Relaxed crystal structures

GeO2 (Pnma), relaxed in r2SCAN:
{"group": "Pnma", "cell": {"a": 4.847, "b": 3.701, "c": 8.097}, "sites": [["Ge", "4c", 0.0849, 0.25, 0.1323], ["O", "4c", 0.9878, 0.25, 0.9122], ["O", "4c", 0.4402, 0.25, 0.1677]]}

GeO2 (Fd-3m), relaxed in r2SCAN:
{"group": "Fd-3m", "origin": 2, "cell": {"a": 8.059}, "sites": [["Ge", "16d", 0.5, 0.5, 0.5], ["O", "32e", 0.2633, 0.2633, 0.2633]]}

GeO2 (C2/m), relaxed in r2SCAN:
{"group": "C2/m", "cell": {"a": 13.777, "b": 2.864, "c": 9.374, "beta": 90.86}, "sites": [["Ge", "2a", 0, 0, 0], ["Ge", "4i", 0.4881, 0, 0.2657], ["Ge", "4i", 0.841, 0, 0.5143], ["O", "4i", 0.5653, 0, 0.095], ["O", "4i", 0.9244, 0, 0.1701], ["O", "4i", 0.3974, 0, 0.4122], ["O", "4i", 0.058, 0, 0.35], ["O", "4i", 0.7235, 0, 0.3966]]}

GeO2 (C2/m), relaxed in r2SCAN:
{"group": "C2/m", "cell": {"a": 13.78, "b": 2.864, "c": 13.855, "beta": 121.24}, "sites": [["Ge", "4i", 0.2997, 0, 0.1044], ["Ge", "4i", 0.8939, 0, 0.3146], ["Ge", "4i", 0.3468, 0, 0.5113], ["O", "4i", 0.6944, 0, 0.03], ["O", "4i", 0.9025, 0, 0.1795], ["O", "4i", 0.292, 0, 0.2389], ["O", "4i", 0.862, 0, 0.4304], ["O", "4i", 0.4977, 0, 0.3814], ["O", "4i", 0.1819, 0, 0.4182]]}
